Relaxed crystal structures

SrZr4N6 (P2/m), relaxed in r2SCAN:
{"group": "P2/m", "cell": {"a": 5.644, "b": 3.303, "c": 8.722, "beta": 91.76}, "sites": [["Sr", "1a", 0, 0, 0], ["Zr", "2m", 0.6567, 0, 0.3259], ["Zr", "2n", 0.1655, 0.5, 0.3447], ["N", "2m", 0.3142, 0, 0.2304], ["N", "2n", 0.8294, 0.5, 0.2176], ["N", "1c", 0, 0, 0.5], ["N", "1h", 0.5, 0.5, 0.5]]}

BaZr4N6 (P2/m), relaxed in r2SCAN:
{"group": "P2/m", "cell": {"a": 5.64, "b": 3.317, "c": 9.116, "beta": 91.98}, "sites": [["Ba", "1a", 0, 0, 0], ["Zr", "2m", 0.6579, 0, 0.3345], ["Zr", "2n", 0.1655, 0.5, 0.3507], ["N", "2m", 0.3138, 0, 0.2415], ["N", "2n", 0.8266, 0.5, 0.2315], ["N", "1c", 0, 0, 0.5], ["N", "1h", 0.5, 0.5, 0.5]]}

BaZr4N6 (P21/m), relaxed in r2SCAN:
{"group": "P2_1/m", "cell": {"a": 5.675, "b": 6.55, "c": 9.436, "beta": 77.31}, "sites": [["Ba", "2e", 0.21, 0.25, 0.0017], ["Zr", "2e", 0.7228, 0.25, 0.3352], ["Zr", "2e", 0.2789, 0.25, 0.6434], ["Zr", "4f", 0.2237, -0.0037, 0.3423], ["N", "2e", 0.4213, 0.25, 0.2371], ["N", "2e", 0.5662, 0.25, 0.7554], ["N", "4f", 0.9289, -0.0005, 0.2357], ["N", "2e", 0.0006, 0.25, 0.5003], ["N", "2d", 0.5, 0, 0.5]]}

Zr3AsN3 (P-31m), relaxed in r2SCAN:
{"group": "P-31m", "cell": {"a": 6.257, "c": 6.745}, "sites": [["As", "2c", "1/3", "2/3", 0], ["Zr", "6k", 0.3466, 0, 0.3039], ["N", "6k", 0.3271, 0, 0.6321]]}

BaZr4N6 (P2/c), relaxed in r2SCAN:
{"group": "P2/c", "cell": {"a": 9.212, "b": 6.552, "c": 5.681, "beta": 91.12}, "sites": [["Ba", "2e", 0, 0.2049, 0.25], ["Zr", "4g", 0.3427, 0.124, 0.9088], ["Zr", "4g", 0.3462, 0.6232, 0.9149], ["N", "4g", 0.2346, 0.1216, 0.57], ["N", "4g", 0.2434, 0.6258, 0.5792], ["N", "2f", 0.5, 0.1223, 0.25], ["N", "2f", 0.5, 0.6251, 0.25]]}

BaZr4N6 (P2/c), relaxed in revTPSS:
{"group": "P2/c", "cell": {"a": 9.196, "b": 6.545, "c": 5.677, "beta": 90.96}, "sites": [["Ba", "2e", 0, 0.2013, 0.25], ["Zr", "4g", 0.3433, 0.1242, 0.9092], ["Zr", "4g", 0.3465, 0.6234, 0.9151], ["N", "4g", 0.2328, 0.1217, 0.5713], ["N", "4g", 0.242, 0.6258, 0.58], ["N", "2f", 0.5, 0.1226, 0.25], ["N", "2f", 0.5, 0.6255, 0.25]]}

BaZr4N6 (C2/c), relaxed in r2SCAN:
{"group": "C2/c", "cell": {"a": 18.426, "b": 6.551, "c": 5.684, "beta": 91.58}, "sites": [["Ba", "4e", 0, 0.2083, 0.25], ["Zr", "8f", 0.1703, 0.1256, 0.9057], ["Zr", "8f", 0.174, 0.6212, 0.913], ["N", "8f", 0.1174, 0.1214, 0.5666], ["N", "8f", 0.1215, 0.6259, 0.5756], ["N", "8f", 0.2505, 0.1238, 0.2506]]}
